Relaxed surfaces of InO (I4/mmm)

Miller indices refer to the conventional cell with roughly a = 4.0 Å, c = 9.6 Å. A slab's termination, or an adsorbate's site, needn't be the most stable one. Unless it was free, the lattice is the bulk crystal's, which may come from another functional.

A (101) slab (8 In and 8 O atoms), relaxed in r2SCAN:
16
Lattice="3.9142 0 0 -1.9571 5.1406 0 0 0 27.008" pbc="T T F"
O 0 1.677 7.241
In 1.957 2.47 7.68
In 1.957 5.095 8.54
O 1.957 0.788 9.008
O 1.957 5.116 10.776
In 1.957 0.88 11.195
In 1.957 3.454 12.21
O 0 4.357 12.604
O 1.957 3.613 14.404
In 0 4.517 14.798
In 1.957 1.95 15.813
O 0 2.855 16.232
O 1.957 2.042 18
In 0 2.876 18.468
In 1.957 0.36 19.328
O 0 1.153 19.767

A (100) slab (14 In and 14 O atoms), relaxed in r2SCAN:
28
Lattice="3.9142 0 0 0 9.5069 0 0 0 26.0826" pbc="T T F"
O 1.957 2.264 7.174
O 1.957 7.243 7.174
In 0 1.391 7.266
In 0 8.116 7.266
O 0 2.39 9.148
In 1.957 3.366 9.074
In 1.957 6.141 9.074
O 0 7.117 9.148
In 0 1.392 11.097
O 1.957 2.387 11.076
O 1.957 7.12 11.076
In 0 8.115 11.097
O 0 2.381 13.041
In 1.957 3.372 13.041
In 1.957 6.135 13.041
O 0 7.126 13.041
In 0 1.392 14.985
O 1.957 2.387 15.006
O 1.957 7.12 15.006
In 0 8.115 14.985
O 0 2.39 16.934
O 0 7.117 16.934
In 1.957 3.366 17.009
In 1.957 6.141 17.009
In 0 1.391 18.816
In 0 8.116 18.816
O 1.957 2.264 18.909
O 1.957 7.243 18.909

A (213) slab (14 In and 14 O atoms), relaxed in r2SCAN:
28
Lattice="5.5005 0 0 1.3927 8.6409 0 0 0 24.8736" pbc="T T F"
O 1.416 5.653 7.494
In 2.941 7.026 7.57
O 1.541 8.362 8.207
In 5.49 6.98 8.508
In 1.519 4.072 8.92
O 5.503 2.673 8.99
O 5.491 5.293 9.847
In 0.165 0.85 10.077
In 3.987 3.708 10.09
O 5.461 7.981 10.442
O 4.144 1.947 11.322
In 2.523 0.51 11.52
In 5.615 6.224 11.8
O 4.087 4.636 12.095
O 4.059 7.349 12.779
In 2.53 5.761 13.074
In 4.23 2.834 13.354
O 2.609 1.397 13.552
O 2.685 4.004 14.431
In 1.087 2.494 14.797
In 4.159 8.277 14.784
O 2.654 6.692 15.027
O 1.25 0.672 15.884
In 6.626 7.913 15.954
In 2.656 5.005 16.366
O 1.104 3.623 16.666
In 5.204 4.96 17.303
O 1.229 6.333 17.38
